Relaxed structures from a DFT study of SiCl4 adsorbed on bare GaN(10-10)

They can include metastable forms and reference structures, such as a clean host or a free molecule. Learned potentials proposed many of the starting structures, and made any amorphous part.

A slab (Cl4Ga48N48Si), relaxed in r2SCAN+rVV10 with the first 48 atoms held:
101
Lattice="10.8451 0 0 -4.9375 9.0948 0 0 0 30" pbc="T T F"
N 8.517 0.959 5
N 0.464 2.475 5
N 3.256 3.991 5
N 6.048 5.507 5
N -2.005 7.022 5
N 0.787 8.538 5
Ga 1.319 0.9 5.248
Ga 4.111 2.416 5.248
Ga 6.903 3.932 5.249
Ga -1.15 5.448 5.248
Ga 1.642 6.963 5.248
Ga 4.434 8.479 5.248
Ga 6.825 0.746 5.797
Ga -1.228 2.262 5.797
Ga 1.564 3.777 5.797
Ga 4.356 5.293 5.797
Ga -3.697 6.809 5.797
Ga -0.904 8.325 5.797
N 3.105 0.939 5.881
N 5.897 2.455 5.882
N -2.155 3.97 5.882
N 0.637 5.486 5.881
N 3.429 7.002 5.881
N -4.624 8.518 5.881
N 7.118 0.207 7.729
N -0.935 1.723 7.729
N 1.857 3.238 7.729
N 4.649 4.754 7.729
N -3.404 6.27 7.729
N -0.612 7.786 7.729
Ga -0.011 0.02 7.779
Ga 2.781 1.536 7.779
Ga 5.574 3.052 7.779
Ga -2.48 4.567 7.779
Ga 0.313 6.083 7.779
Ga 3.105 7.599 7.779
N 1.699 0.199 8.649
Ga 8.215 1.515 8.622
N 4.491 1.715 8.649
Ga 0.163 3.03 8.622
N 7.283 3.232 8.65
Ga 2.955 4.546 8.622
N -0.769 4.747 8.649
Ga 5.747 6.062 8.622
N 2.023 6.262 8.649
Ga -2.306 7.577 8.622
N 4.815 7.778 8.649
Ga 0.486 9.093 8.622
Ga 1.396 0.758 10.508
N 8.52 0.959 10.48
Ga 4.188 2.274 10.507
N 0.466 2.472 10.478
Ga 6.982 3.788 10.51
N 3.255 3.989 10.48
Ga -1.071 5.303 10.508
N 6.05 5.504 10.48
Ga 1.72 6.819 10.509
N -2.003 7.019 10.48
Ga 4.512 8.338 10.508
N 0.789 8.535 10.48
Ga 6.809 0.779 11.345
Ga 4.338 5.326 11.345
Ga -3.714 6.842 11.346
Ga -0.922 8.357 11.346
N 3.092 0.964 11.4
Ga -1.241 2.296 11.354
N 5.883 2.48 11.4
Ga 1.543 3.808 11.353
N -2.169 3.997 11.401
N 0.622 5.512 11.401
N 3.416 7.028 11.4
N -4.638 8.543 11.401
N 7.131 0.182 13.242
N -0.921 1.702 13.24
N 1.867 3.215 13.238
N 4.662 4.73 13.242
N -3.389 6.245 13.244
N -0.598 7.76 13.244
Ga 2.797 1.511 13.328
Ga 5.59 3.022 13.331
Ga -2.453 4.537 13.332
Ga 0.324 6.045 13.332
Ga 3.121 7.569 13.332
Ga 5.909 9.088 13.329
Ga 5.343 0.145 13.87
Ga 8.139 1.661 13.868
Ga 0.094 3.159 13.935
Ga 2.873 4.691 13.868
Ga 5.668 6.209 13.87
Ga -2.386 7.725 13.87
N 1.697 0.204 14.131
N 4.489 1.719 14.134
N 7.282 3.235 14.129
N -0.771 4.749 14.145
N 2.02 6.266 14.13
N 4.813 7.782 14.134
Cl 0.616 2.248 16.395
Cl 8.665 3.82 17.263
Cl 0.736 5.448 17.293
Si -0.207 3.706 17.619
Cl 0.129 3.074 19.51

A slab (Cl4Ga48N48Si), relaxed in r2SCAN+rVV10 with the first 48 atoms held:
101
Lattice="10.8451 0 0 -4.9375 9.0948 0 0 0 30" pbc="T T F"
N 8.517 0.959 5
N 0.464 2.475 5
N 3.256 3.991 5
N 6.048 5.507 5
N -2.005 7.022 5
N 0.787 8.538 5
Ga 1.319 0.9 5.248
Ga 4.111 2.416 5.248
Ga 6.903 3.932 5.249
Ga -1.15 5.448 5.248
Ga 1.642 6.963 5.248
Ga 4.434 8.479 5.248
Ga 6.825 0.746 5.797
Ga -1.228 2.262 5.797
Ga 1.564 3.777 5.797
Ga 4.356 5.293 5.797
Ga -3.697 6.809 5.797
Ga -0.904 8.325 5.797
N 3.105 0.939 5.881
N 5.897 2.455 5.882
N -2.155 3.97 5.882
N 0.637 5.486 5.881
N 3.429 7.002 5.881
N -4.624 8.518 5.881
N 7.118 0.207 7.729
N -0.935 1.723 7.729
N 1.857 3.238 7.729
N 4.649 4.754 7.729
N -3.404 6.27 7.729
N -0.612 7.786 7.729
Ga -0.011 0.02 7.779
Ga 2.781 1.536 7.779
Ga 5.574 3.052 7.779
Ga -2.48 4.567 7.779
Ga 0.313 6.083 7.779
Ga 3.105 7.599 7.779
N 1.699 0.199 8.649
Ga 8.215 1.515 8.622
N 4.491 1.715 8.649
Ga 0.163 3.03 8.622
N 7.283 3.232 8.65
Ga 2.955 4.546 8.622
N -0.769 4.747 8.649
Ga 5.747 6.062 8.622
N 2.023 6.262 8.649
Ga -2.306 7.577 8.622
N 4.815 7.778 8.649
Ga 0.486 9.093 8.622
Ga 1.398 0.756 10.509
N 8.516 0.957 10.48
Ga 4.189 2.272 10.508
N 0.466 2.472 10.48
Ga 6.98 3.787 10.51
N 3.258 3.988 10.48
Ga -1.072 5.306 10.508
N 6.05 5.504 10.48
Ga 1.72 6.821 10.508
N -2.002 7.022 10.48
Ga 4.511 8.337 10.508
N 0.789 8.535 10.478
Ga 9.598 2.294 11.345
Ga 1.547 3.81 11.346
Ga 4.339 5.326 11.346
Ga -3.713 6.843 11.345
Ga 6.804 0.776 11.354
N 3.092 0.965 11.401
N 5.883 2.48 11.401
N -2.168 3.997 11.4
N 0.623 5.511 11.401
N 3.415 7.027 11.401
Ga -0.918 8.359 11.354
N 6.206 8.543 11.4
N 7.128 0.183 13.24
N -0.922 1.698 13.242
N 1.872 3.213 13.244
N 4.662 4.728 13.244
N -3.391 6.245 13.242
N -0.597 7.765 13.239
Ga 2.807 1.505 13.332
Ga 5.585 3.013 13.332
Ga -2.464 4.538 13.331
Ga 0.325 6.056 13.329
Ga 3.121 7.574 13.329
Ga -4.932 9.085 13.331
Ga 5.354 0.127 13.935
Ga 8.134 1.659 13.867
Ga 0.084 3.177 13.869
Ga 2.875 4.693 13.87
Ga 5.667 6.208 13.87
Ga -2.383 7.725 13.867
N 1.698 0.203 14.129
N 4.49 1.718 14.144
N 7.281 3.235 14.129
N -0.771 4.751 14.134
N 2.02 6.267 14.132
N 4.813 7.782 14.134
Cl 0.91 8.306 16.399
Cl 3.073 0.821 17.271
Cl 6.009 2.415 17.272
Si 5.046 0.688 17.617
Cl 5.384 0.065 19.511

A slab (Cl4Ga48N48Si), relaxed in r2SCAN+rVV10 with the first 48 atoms held:
101
Lattice="10.8451 0 0 -4.9375 9.0948 0 0 0 30" pbc="T T F"
N 8.517 0.959 5
N 0.464 2.475 5
N 3.256 3.991 5
N 6.048 5.507 5
N -2.005 7.022 5
N 0.787 8.538 5
Ga 1.319 0.9 5.248
Ga 4.111 2.416 5.248
Ga 6.903 3.932 5.249
Ga -1.15 5.448 5.248
Ga 1.642 6.963 5.248
Ga 4.434 8.479 5.248
Ga 6.825 0.746 5.797
Ga -1.228 2.262 5.797
Ga 1.564 3.777 5.797
Ga 4.356 5.293 5.797
Ga -3.697 6.809 5.797
Ga -0.904 8.325 5.797
N 3.105 0.939 5.881
N 5.897 2.455 5.882
N -2.155 3.97 5.882
N 0.637 5.486 5.881
N 3.429 7.002 5.881
N -4.624 8.518 5.881
N 7.118 0.207 7.729
N -0.935 1.723 7.729
N 1.857 3.238 7.729
N 4.649 4.754 7.729
N -3.404 6.27 7.729
N -0.612 7.786 7.729
Ga -0.011 0.02 7.779
Ga 2.781 1.536 7.779
Ga 5.574 3.052 7.779
Ga -2.48 4.567 7.779
Ga 0.313 6.083 7.779
Ga 3.105 7.599 7.779
N 1.699 0.199 8.649
Ga 8.215 1.515 8.622
N 4.491 1.715 8.649
Ga 0.163 3.03 8.622
N 7.283 3.232 8.65
Ga 2.955 4.546 8.622
N -0.769 4.747 8.649
Ga 5.747 6.062 8.622
N 2.023 6.262 8.649
Ga -2.306 7.577 8.622
N 4.815 7.778 8.649
Ga 0.486 9.093 8.622
Ga 1.391 0.768 10.495
N 8.523 0.954 10.479
Ga 4.184 2.268 10.511
N 0.464 2.476 10.476
Ga 6.973 3.793 10.503
N 3.257 3.983 10.479
Ga -1.071 5.303 10.505
N 6.052 5.516 10.483
Ga 1.721 6.829 10.502
N -2.002 7.018 10.472
Ga 4.519 8.337 10.511
N 0.778 8.54 10.483
Ga 6.808 0.776 11.345
Ga 4.341 5.324 11.345
N 3.069 0.946 11.425
Ga -1.246 2.302 11.35
N 5.879 2.476 11.394
Ga 1.541 3.815 11.35
N 8.665 3.996 11.382
N 0.629 5.521 11.382
Ga -3.689 6.837 11.373
N 3.421 7.029 11.394
Ga -0.931 8.334 11.373
N -4.61 8.553 11.425
N 7.138 0.178 13.244
N -0.908 1.685 13.225
N 1.875 3.195 13.225
N 4.662 4.722 13.243
N -3.389 6.28 13.239
N -0.628 7.779 13.239
Ga 2.836 1.528 13.292
Ga 5.596 3.017 13.324
Ga -2.466 4.548 13.311
Ga 0.322 6.062 13.311
Ga 3.122 7.561 13.325
Ga 5.874 9.064 13.292
Ga 5.355 0.121 13.879
Ga 8.149 1.659 13.867
Ga 0.092 3.161 13.934
Ga 2.87 4.681 13.867
Ga 5.682 6.187 13.879
N -0.768 4.745 14.037
N 4.5 1.704 14.116
N 7.289 3.23 14.106
N 2.021 6.258 14.106
N 4.82 7.765 14.116
Ga -2.275 7.52 14.194
N 1.696 0.207 14.34
Si 1.491 0.586 16.003
Cl 0.473 2.467 16.214
Cl -1.913 6.846 16.229
Cl 3.162 1.007 17.061
Cl 6.132 8.513 17.061
